Relaxed structures from a DFT study of the coincidence interface of B20 CoSi(001) with O-terminated α-quartz SiO2(0001)

They can include metastable forms and reference structures, such as a clean host or a free molecule. Learned potentials proposed many of the starting structures, and made any amorphous part.

A slab (Co66O84Si101), relaxed in r2SCAN with the first 21 atoms held:
251
Lattice="8.7644 0 0 -4.3822 17.5288 0 0 0 31.2705" pbc="T T F"
Si 2.687 0.534 24.104
Si 7.07 3.038 24.104
Si 2.687 5.542 24.104
Si -1.695 8.046 24.104
Si 2.687 10.55 24.104
Si -1.695 13.054 24.104
Si 2.687 15.558 24.104
O 2.443 2.021 24.743
O 6.825 4.525 24.743
O 2.443 7.029 24.743
O -1.939 9.533 24.743
O 2.443 12.037 24.743
O -1.939 14.541 24.743
O 2.443 17.045 24.743
O 7.586 2.021 25.271
O 3.204 4.525 25.271
O -1.179 7.029 25.271
O 3.204 9.533 25.271
O -1.179 12.037 25.271
O 3.204 14.541 25.271
O -1.179 17.045 25.271
Si 2.629 2.641 6.436
Si 7.016 2.645 6.447
Si -1.765 15.763 6.433
Si 2.613 15.758 6.428
Co 1.814 0.446 6.467
Co 6.198 0.45 6.468
Co 1.824 4.849 6.512
Co 6.208 4.843 6.528
Si -1.749 7.009 6.488
Si 2.636 7.023 6.489
Co 1.816 9.202 6.528
Co 6.198 9.192 6.519
Si -1.757 11.375 6.462
Si 2.621 11.373 6.464
Co -2.572 13.573 6.493
Co 1.805 13.57 6.489
Si 4.008 0.507 7.036
Si 8.394 0.512 7.036
Si -0.36 4.906 7.084
Si 4.018 4.905 7.071
Si -0.372 9.263 7.085
Si 4.011 9.256 7.096
Si -0.38 13.638 7.062
Si 4.003 13.637 7.05
Co 0.478 2.677 7.275
Co 4.862 2.675 7.27
Co 0.482 7.044 7.336
Co 4.863 7.039 7.339
Co 0.471 11.409 7.31
Co 4.85 11.407 7.295
Co -3.916 15.798 7.254
Co 0.46 15.795 7.264
Co 2.705 16.715 8.531
Si 1.83 1.337 8.552
Si 6.22 1.352 8.555
Co 2.728 3.584 8.556
Co 7.119 3.586 8.581
Si 1.862 5.739 8.62
Si 6.234 5.727 8.641
Co -1.639 7.947 8.606
Co 2.726 7.955 8.623
Si 1.839 10.097 8.624
Si 6.217 10.098 8.596
Co -1.662 12.327 8.58
Co 2.709 12.323 8.573
Si -2.552 14.484 8.573
Si 1.814 14.475 8.572
Co -1.675 16.709 8.553
Co 3.954 1.373 9.381
Co 8.357 1.413 9.406
Si 0.491 3.559 9.396
Si 4.866 3.565 9.373
Si 4.85 7.923 9.446
Si 0.457 12.314 9.407
Si 4.842 12.29 9.39
Co 3.955 14.52 9.405
Si -3.927 16.694 9.35
Si 0.454 16.69 9.36
Co -0.391 5.791 9.509
Co 3.988 5.782 9.512
Si 0.477 7.93 9.453
Co 3.967 10.134 9.495
Co -0.413 10.158 9.466
Co -0.431 14.553 9.457
Co 1.8 0.465 10.699
Co 6.149 0.496 10.681
Si 2.663 2.721 10.749
Co 6.178 9.231 10.706
Co -2.595 13.607 10.707
Co 1.78 13.621 10.739
Si 2.645 15.869 10.731
Si 7.088 2.729 10.812
Co 1.799 4.873 10.757
Co 6.203 4.851 10.812
Co 1.77 9.232 10.787
Si -1.746 11.434 10.826
Si 2.672 11.462 10.808
Si -1.702 7.103 10.853
Si 2.704 7.125 10.89
Si -1.753 15.825 10.881
Co 4.846 2.615 11.44
Si 8.407 0.53 11.509
Co -3.924 15.852 11.527
Si 3.987 0.542 11.562
Co 0.596 2.647 11.62
Co 4.886 11.447 11.574
Co 0.521 11.459 11.622
Si -0.411 13.712 11.631
Si 4.051 13.699 11.569
Co 0.512 15.86 11.59
Si -0.258 4.97 11.68
Si 4.069 4.973 11.707
Co 0.55 7.075 11.717
Co 4.938 7.087 11.657
Si -0.388 9.348 11.678
Si 4.202 9.255 11.819
Co 2.713 3.584 12.848
Co 2.667 16.787 12.827
Co 7.389 3.607 12.914
Co -1.685 8.032 12.905
Co -1.666 12.286 12.92
Si 6.226 1.508 13.007
Co 2.597 8.022 13.021
Si 1.839 10.173 13.045
Co 2.73 12.371 12.971
Si 1.865 14.573 12.997
Co -1.653 16.789 13.036
Si 1.859 1.379 13.148
Si 6.317 5.809 13.12
Co -2.581 14.516 13.148
Si 1.852 5.711 13.158
Co 5.213 3.8 13.338
Co 8.373 1.426 13.646
Si 4.956 12.479 13.571
Si -3.933 16.748 13.601
Si 0.537 16.937 13.639
Co 4.069 1.548 13.653
Si 0.531 12.426 13.701
Co -0.2 14.631 13.697
Co 3.914 14.594 13.71
Co 4.003 10.192 13.818
Co -0.381 10.345 13.781
Co 3.977 5.852 13.881
Si 0.382 8.114 13.929
Si 0.671 3.484 14.016
Co -0.272 5.908 13.988
Si -2.581 10.488 14.508
Si -1.881 15.474 15.015
Si 3.469 8.299 15.073
Si 3.019 13.291 15.212
Si 4.652 4.109 15.346
O 0.217 9.122 15.332
O 4.583 7.148 15.528
Si 7.673 1.069 15.619
O 1.133 3.509 15.603
O -0.365 5.603 15.799
O -0.449 14.978 15.772
O 4.17 2.699 16.046
O -2.611 10.862 16.124
O 1.654 13.427 16.084
O 6.16 1.003 16.195
O 4.061 12.515 16.167
O -2.816 15.94 16.223
O 2.385 8.207 16.314
O 5.51 4.948 16.464
O 8.607 0.375 16.697
Si 0.333 4.444 16.695
Si 0.999 8.941 16.795
Si 0.508 14.228 16.915
Si 5.071 6.441 16.972
Si 4.96 1.69 17.083
Si 5.056 11.598 17.083
Si -3.782 16.624 17.33
O -0.711 3.378 17.403
O 1.49 10.281 17.548
O 3.909 0.594 17.606
O 6.195 7.383 17.615
O -0.027 8.123 17.711
O -0.419 13.174 17.664
O 3.879 15.536 17.729
O 1.371 5.046 17.776
O 4.124 10.518 17.81
O 3.788 6.206 17.878
O 1.252 15.275 17.876
O -2.961 12.61 18.059
O 5.656 2.547 18.231
O -2.863 17.218 18.468
Si -1.398 7.995 18.6
Si 2.712 10.486 18.638
Si 7.106 3.105 18.727
Si 2.571 5.564 18.747
Si -1.59 13.055 18.799
Si 2.603 15.555 18.765
Si 2.9 0.41 18.9
O -1.803 9.444 19.196
O 6.871 4.516 19.423
O 2.453 11.893 19.357
O -1.828 14.519 19.407
O 2.481 17.032 19.366
O 2.547 1.856 19.456
O 3.153 4.35 19.611
O 2.831 9.244 19.626
O 7.72 1.965 19.684
O 2.07 6.76 19.676
O -1.146 6.974 19.796
O -1.156 11.928 19.837
O 2.896 14.408 19.831
O -0.836 16.933 19.958
Si 7.337 0.594 20.499
Si 2.909 3.032 20.522
Si -1.473 10.458 20.462
Si 2.86 12.946 20.541
Si 7.303 5.586 20.572
Si 2.748 7.931 20.578
Si -1.352 15.529 20.608
O 4.221 7.541 21.108
O 4.3 12.54 21.129
O 8.675 0.056 21.197
O -0.117 9.979 21.174
O -0.018 14.911 21.231
O 4.278 2.655 21.26
O -0.106 5.101 21.259
O 6.015 10.575 21.435
O 6.096 0.79 21.49
O 1.663 3.197 21.51
O 6.057 5.725 21.556
O -2.628 15.729 21.559
O 1.718 12.973 21.66
O 1.737 8.185 21.774
Si 4.963 1.62 22.321
Si 0.577 4.083 22.331
Si 4.933 6.64 22.291
Si 4.979 11.549 22.258
Si -3.781 16.609 22.315
Si 0.568 9.113 22.381
Si 0.646 13.965 22.374
O 3.82 0.639 22.892
O -0.58 3.116 22.891
O 3.791 5.674 22.887
O -0.575 8.13 22.921
O 3.797 10.645 22.878
O 3.826 15.657 22.9
O -0.537 13.065 22.951
O -3.008 12.456 23.327
O 5.695 2.486 23.447
O 1.327 4.956 23.439
O 5.686 7.554 23.373
O 1.269 10.077 23.449
O 1.358 14.942 23.415
O -3.06 17.525 23.41

A slab (Co66O84Si101), relaxed in r2SCAN with the first 21 atoms held:
251
Lattice="8.7644 0 0 -4.3822 17.5288 0 0 0 31.2705" pbc="T T F"
Si 2.687 0.534 24.104
Si 7.07 3.038 24.104
Si 2.687 5.542 24.104
Si -1.695 8.046 24.104
Si 2.687 10.55 24.104
Si -1.695 13.054 24.104
Si 2.687 15.558 24.104
O 2.443 2.021 24.743
O 6.825 4.525 24.743
O 2.443 7.029 24.743
O -1.939 9.533 24.743
O 2.443 12.037 24.743
O -1.939 14.541 24.743
O 2.443 17.045 24.743
O 7.586 2.021 25.271
O 3.204 4.525 25.271
O -1.179 7.029 25.271
O 3.204 9.533 25.271
O -1.179 12.037 25.271
O 3.204 14.541 25.271
O -1.179 17.045 25.271
Si -1.595 15.942 6.647
Si 2.782 15.942 6.633
Co 1.977 0.627 6.692
Co 6.355 0.633 6.679
Si 2.784 2.819 6.66
Si 7.164 2.827 6.654
Co 1.977 5.025 6.732
Co 6.355 5.029 6.732
Si -1.595 7.201 6.707
Si 2.79 7.199 6.709
Si -1.592 11.552 6.689
Si 2.791 11.553 6.684
Co -2.402 13.749 6.707
Co 1.978 13.751 6.7
Co 1.981 9.383 6.754
Co 6.36 9.382 6.753
Si 8.552 0.693 7.24
Si 4.17 0.691 7.259
Si -0.211 5.085 7.293
Si 4.17 5.086 7.303
Si -0.208 9.443 7.318
Si 4.173 9.442 7.326
Si -0.208 13.817 7.274
Si 4.174 13.813 7.269
Co 0.63 2.852 7.487
Co 5.012 2.856 7.491
Co 0.635 7.226 7.547
Co 0.639 11.587 7.527
Co 5.02 11.582 7.531
Co -3.749 15.977 7.464
Co 0.631 15.979 7.474
Co 5.015 7.228 7.556
Co 2.872 16.901 8.739
Si 1.989 1.519 8.777
Si 6.371 1.531 8.768
Co 2.872 3.756 8.786
Co 7.256 3.764 8.784
Si 2.004 5.913 8.835
Si 6.379 5.916 8.837
Co -1.5 8.139 8.836
Co 2.885 8.131 8.845
Si -2.379 10.283 8.847
Si 2.011 10.28 8.845
Co -1.493 12.509 8.8
Co 2.888 12.505 8.797
Si -2.382 14.665 8.781
Si 1.994 14.662 8.774
Co -1.505 16.889 8.765
Co -0.264 1.588 9.622
Co 4.122 1.572 9.629
Si 0.623 3.733 9.597
Si 5.008 3.738 9.602
Si 0.636 12.487 9.618
Si 5.014 12.472 9.629
Co 4.13 14.706 9.626
Si -3.755 16.878 9.554
Si 0.624 16.876 9.574
Co -0.256 5.968 9.704
Co 4.126 5.956 9.722
Si 0.632 8.1 9.662
Si 5.016 8.106 9.672
Co -0.242 10.331 9.706
Co 4.147 10.325 9.741
Co -0.254 14.733 9.657
Co 1.959 0.648 10.924
Co 6.325 0.67 10.909
Co -2.428 13.795 10.912
Co 1.96 13.81 10.918
Si 2.824 16.047 10.943
Si 2.825 2.893 10.985
Si 7.216 2.923 11.017
Co 1.915 5.034 10.967
Co 6.339 5.047 10.975
Co 1.943 9.406 11
Co 6.354 9.433 11.014
Si 2.835 11.647 11.02
Si -1.529 11.687 11.035
Si -1.55 7.297 11.077
Si 2.834 7.268 11.099
Si -1.564 16.005 11.059
Si 8.55 0.697 11.714
Co -3.732 16.039 11.733
Si 4.171 0.748 11.786
Co 0.681 2.857 11.827
Co 5.065 2.896 11.778
Co 0.7 11.661 11.832
Si -0.196 13.888 11.834
Si 4.26 13.889 11.818
Co 0.712 16.037 11.797
Si -0.217 5.086 11.861
Si 4.245 5.087 11.917
Co 0.657 7.232 11.919
Co 5.075 7.264 11.86
Si -0.155 9.504 11.898
Co 5.09 11.632 11.934
Si 4.242 9.429 11.96
Co 2.846 3.716 13.048
Co 2.923 12.524 13.063
Co 2.813 16.959 13.131
Si 6.341 1.647 13.157
Co 7.213 3.801 13.203
Si 1.981 5.768 13.224
Co 2.722 8.221 13.21
Si -2.311 10.396 13.192
Co -1.443 12.554 13.163
Si 2.056 14.637 13.19
Co -1.489 16.921 13.187
Si 2.013 1.534 13.26
Si 6.382 5.979 13.26
Co -1.512 8.233 13.26
Si 2.013 10.409 13.286
Co -2.407 14.644 13.377
Co -0.276 1.534 13.817
Co 4.114 14.826 13.848
Si -3.679 16.941 13.761
Co 4.18 1.623 13.911
Co -0.005 14.841 13.864
Si 0.677 17.068 13.867
Co 4.105 6.046 13.96
Co -0.146 10.54 13.999
Si 0.643 3.705 14.073
Co -0.171 5.925 14.051
Co 4.184 10.248 14.15
Si 5.055 12.736 14.071
Si 0.526 8.301 14.166
Si 0.83 12.627 14.246
Si 5.291 4.23 14.786
Si 5.966 8.922 15.031
Co 1.706 6.748 15.178
Si 7.426 0.295 15.285
Si 3.461 8.382 15.254
Si -1.689 15.389 15.26
O 4.744 2.762 15.529
O 4.846 11.784 15.46
O 1.099 3.447 15.648
O 0.371 9.361 15.58
O 4.924 7.572 15.804
O 1.32 12.913 15.826
O -0.201 14.974 15.919
O 0.193 5.841 15.97
O 5.872 5.086 16.124
O 4.023 16.915 16.193
O 6.292 0.783 16.33
O -2.439 9.849 16.36
O 2.441 8.123 16.577
O -2.499 15.676 16.597
Si 0.582 4.471 16.823
Si 5.139 1.803 16.853
Si 5.486 11.178 16.87
Si 0.795 14.038 16.881
Si 5.399 6.366 16.983
Si 1.103 9.048 17.018
Si -3.658 16.53 17.33
O 3.903 0.926 17.391
O -2.416 12.355 17.534
O 1.913 14.993 17.541
O -0.558 3.655 17.605
O 6.535 7.201 17.702
O 1.69 10.362 17.689
O 1.763 4.931 17.797
O 4.136 5.993 17.847
O 4.279 10.697 17.794
O 1.395 0.326 17.911
O 5.734 2.773 17.965
O 0.125 8.233 17.963
O -0.04 13.313 18.015
O 4.362 15.56 18.334
Si 2.839 0.613 18.621
Si 7.103 3.218 18.729
Si 2.938 10.623 18.715
Si -1.451 12.971 18.72
Si 2.87 5.569 18.788
Si -1.263 7.966 18.773
Si 2.811 15.527 18.818
O -1.875 9.357 19.308
O 2.402 17.027 19.25
O 2.655 1.954 19.448
O 2.611 12.025 19.386
O -1.997 14.335 19.364
O 6.746 4.559 19.518
O 2.356 6.919 19.467
O -1.133 16.829 19.468
O 7.586 1.977 19.631
O 3.112 9.403 19.728
O -1.205 11.838 19.8
O 3.291 4.466 19.852
O -1.017 6.959 19.973
O 2.815 14.522 20.041
Si 7.267 0.569 20.417
Si -1.48 15.507 20.401
Si -1.514 10.426 20.519
Si 2.997 3.053 20.595
Si 2.888 8.017 20.556
Si 7.337 5.552 20.668
Si 2.843 13.027 20.651
O 8.622 0.06 21.111
O -0.109 15.018 21.1
O -0.049 4.965 21.214
O 4.304 7.54 21.151
O -0.144 9.97 21.209
O 4.365 2.637 21.292
O 4.266 12.635 21.278
O -2.683 15.793 21.417
O 6.062 0.7 21.46
O 5.977 10.605 21.472
O 1.738 3.12 21.578
O 1.731 8.178 21.637
O 1.591 12.986 21.643
O 6.146 5.723 21.708
Si 4.992 1.561 22.337
Si 4.956 11.568 22.318
Si 0.561 14.082 22.286
Si -3.804 16.646 22.253
Si 0.623 4.013 22.353
Si 4.963 6.628 22.353
Si 0.584 9.067 22.364
O 3.827 0.611 22.895
O -0.559 3.08 22.909
O 3.8 5.664 22.894
O -0.56 8.086 22.92
O 3.782 10.622 22.874
O -0.624 13.189 22.881
O 3.84 15.691 22.903
O 1.339 0.019 23.338
O 1.356 15.014 23.32
O 1.332 4.952 23.431
O 5.66 7.58 23.431
O 1.296 10.015 23.434
O -3.029 12.42 23.415
O 5.726 2.422 23.458

A slab (Co67O84Si102), relaxed in r2SCAN with the first 21 atoms held:
253
Lattice="8.7644 0 0 -4.3822 17.5288 0 0 0 31.2705" pbc="T T F"
Si 2.687 0.534 24.104
Si 7.07 3.038 24.104
Si 2.687 5.542 24.104
Si -1.695 8.046 24.104
Si 2.687 10.55 24.104
Si -1.695 13.054 24.104
Si 2.687 15.558 24.104
O 2.443 2.021 24.743
O 6.825 4.525 24.743
O 2.443 7.029 24.743
O -1.939 9.533 24.743
O 2.443 12.037 24.743
O -1.939 14.541 24.743
O 2.443 17.045 24.743
O 7.586 2.021 25.271
O 3.204 4.525 25.271
O -1.179 7.029 25.271
O 3.204 9.533 25.271
O -1.179 12.037 25.271
O 3.204 14.541 25.271
O -1.179 17.045 25.271
Si -2 15.926 6.523
Si 2.383 15.931 6.515
Co 1.581 0.617 6.577
Co 5.964 0.624 6.572
Si 2.396 2.807 6.555
Si 6.778 2.812 6.553
Co 1.594 5.004 6.63
Co 5.974 5.007 6.631
Si 2.41 7.175 6.604
Si 6.788 7.175 6.599
Co 1.595 9.353 6.64
Co 5.971 9.353 6.632
Si -1.988 11.528 6.562
Si 2.4 11.527 6.561
Co -2.805 13.73 6.579
Co 1.583 13.733 6.577
Si 3.777 0.682 7.144
Si 8.158 0.683 7.142
Si -0.607 13.796 7.136
Si 3.775 13.795 7.149
Si -0.594 5.066 7.193
Si 3.788 5.066 7.2
Si -0.597 9.411 7.196
Si 3.785 9.411 7.211
Co 0.231 15.968 7.343
Co 4.609 15.967 7.348
Co 0.241 2.839 7.39
Co 4.625 2.842 7.39
Co 0.255 7.199 7.443
Co 0.246 11.558 7.393
Co 4.624 11.558 7.409
Co 4.634 7.2 7.452
Si -2.802 14.648 8.649
Si 1.596 14.648 8.647
Co -1.912 16.876 8.638
Co 2.467 16.884 8.63
Si 1.6 1.51 8.666
Si 5.985 1.518 8.667
Co 2.494 3.741 8.686
Co 6.876 3.745 8.687
Si 1.626 5.892 8.736
Si 6.001 5.892 8.739
Co -1.88 8.11 8.728
Co 2.504 8.105 8.743
Si 5.989 10.247 8.718
Si 1.622 10.252 8.726
Co -1.903 12.487 8.67
Co 2.485 12.483 8.673
Si -4.162 16.867 9.445
Si 0.219 16.872 9.444
Co 3.736 1.566 9.515
Co 8.108 1.577 9.532
Si 0.243 3.714 9.507
Si 4.632 3.718 9.511
Si 4.605 12.45 9.499
Si 0.242 12.459 9.468
Co -0.663 14.715 9.485
Co 3.724 14.692 9.526
Co -0.631 5.943 9.607
Co 3.752 5.93 9.628
Si 0.255 8.072 9.558
Si 4.634 8.073 9.569
Co -0.631 10.294 9.575
Co 3.758 10.294 9.621
Co 1.537 0.655 10.795
Co 5.926 0.651 10.805
Co -2.857 13.775 10.787
Co 1.576 13.778 10.791
Si 2.419 16.052 10.843
Si 2.442 2.878 10.884
Si 6.834 2.9 10.932
Co 1.545 5.019 10.873
Co 5.968 5.026 10.883
Co 1.578 9.381 10.893
Co 5.975 9.393 10.896
Si -1.965 11.627 10.86
Si 2.451 11.623 10.9
Si -1.991 15.994 10.888
Si 2.465 7.238 11.002
Si 6.844 7.267 10.981
Si -0.629 13.809 11.553
Co 4.609 16.035 11.632
Si 8.168 0.689 11.654
Si 3.789 0.76 11.682
Co 0.302 2.854 11.739
Co 4.692 2.865 11.696
Co 0.301 11.601 11.69
Si 3.834 13.868 11.717
Co 0.256 16.042 11.652
Si -0.583 5.072 11.78
Si 3.882 5.054 11.834
Co 0.294 7.207 11.827
Co 4.705 7.236 11.775
Si 3.868 9.404 11.844
Si -0.537 9.457 11.769
Co 4.659 11.622 11.811
Co -1.909 12.515 12.931
Si 1.545 14.683 12.929
Co -1.924 16.945 12.932
Co 2.472 3.679 12.952
Si 6.062 10.352 13.043
Co 2.408 16.941 13.04
Si 5.954 1.593 13.095
Co 6.849 3.784 13.107
Si 1.63 5.737 13.135
Co 2.389 8.185 13.118
Si 1.644 10.338 13.147
Co 2.5 12.49 13.065
Si 1.603 1.506 13.156
Si 6.041 5.969 13.168
Co -1.826 8.215 13.18
Co -2.904 14.683 13.184
Co -0.644 14.702 13.605
Co 8.115 1.505 13.723
Si 0.226 12.577 13.783
Co 3.609 14.762 13.823
Si -4.051 16.878 13.794
Co 3.781 1.616 13.859
Co 3.773 5.989 13.886
Co -0.533 10.491 13.916
Si 0.132 17.024 13.858
Si 0.271 3.66 14.004
Co -0.498 5.913 13.987
Co 3.871 10.217 14.036
Si 4.75 12.742 13.953
Si 0.216 8.289 14.103
Si 5.049 4.201 14.729
Si 5.692 8.934 14.939
Co 1.393 15.601 14.962
Co 1.42 6.735 15.09
Si 3.21 8.332 15.143
Si 2.337 13.542 15.058
Si 2.636 17.336 15.34
O 4.61 11.836 15.396
O 4.576 2.717 15.509
O 0.145 9.393 15.516
Si -1.143 15.253 15.538
O 0.796 3.442 15.57
O 4.703 7.602 15.751
O 4.321 17.149 15.764
O -0.066 5.844 15.91
O 5.664 5.098 16.027
O 6.109 9.882 16.237
O 6.417 0.948 16.344
O 2.21 8.125 16.482
O 1.947 13.024 16.548
O 0.159 15.052 16.537
O -2.386 15.646 16.46
Si 5.104 1.803 16.824
Si 0.371 4.493 16.761
Si 5.259 11.185 16.787
Si 5.203 6.376 16.898
Si 0.899 9.062 16.949
Si -3.606 16.526 17.073
O 3.92 0.832 17.348
Si 0.912 13.9 17.475
O -0.74 3.704 17.597
O -2.663 12.322 17.554
O 1.57 4.97 17.717
O 3.942 5.978 17.745
O 6.327 7.188 17.664
O 1.485 10.33 17.722
O 4.059 10.631 17.675
O 4.13 15.585 17.839
O 1.404 0.221 17.869
O -0.063 8.19 17.856
O 5.599 2.775 17.988
O -0.206 12.913 17.989
O 1.663 14.821 18.499
Si 2.847 0.548 18.579
Si 6.977 3.22 18.741
Si 2.705 5.557 18.716
Si -1.411 7.909 18.712
Si 2.784 10.618 18.688
Si -1.648 12.854 18.739
Si 3.02 15.499 19.043
O -1.973 9.295 19.312
O 2.587 12.073 19.34
O -1.999 14.324 19.294
O 2.636 1.885 19.406
O -1.112 16.784 19.439
O 2.276 6.911 19.454
O 2.644 16.988 19.453
O 7.554 2.004 19.622
O 6.615 4.518 19.588
O 3.155 4.421 19.736
O 3.006 9.417 19.722
O -1.086 6.893 19.883
O -1.519 11.789 19.898
O 3.552 14.468 20.133
Si -1.499 15.483 20.376
Si 7.335 0.656 20.524
Si 2.94 3.024 20.533
Si 2.843 8.004 20.533
Si -1.564 10.309 20.549
Si 3.032 13.002 20.633
Si 7.285 5.531 20.669
O 4.275 7.542 21.114
O -0.107 9.933 21.111
O -0.155 14.991 21.109
O -0.085 4.965 21.2
O 4.354 12.324 21.212
O 8.689 0.237 21.267
O 4.315 2.662 21.256
O -2.727 15.815 21.351
O 6.061 0.764 21.481
O 1.686 3.095 21.523
O 1.717 13.16 21.536
O 6.14 5.763 21.741
O 1.726 8.141 21.66
O 6.058 10.347 21.665
Si 4.962 1.618 22.33
Si 0.608 4.01 22.329
Si 4.942 6.667 22.349
Si 0.586 9.073 22.337
Si 0.586 14.091 22.281
Si -3.798 16.654 22.278
Si 5.031 11.399 22.372
O 3.807 0.646 22.879
O -0.569 3.078 22.9
O 3.791 5.69 22.89
O -0.574 8.12 22.905
O 3.823 10.522 22.936
O -0.556 13.156 22.906
O 3.823 15.695 22.879
O 1.343 15.038 23.326
O 5.699 2.479 23.448
O 1.349 4.933 23.4
O 5.643 7.613 23.431
O 1.299 10.051 23.383
O -2.998 12.393 23.38
O -3.025 17.467 23.406
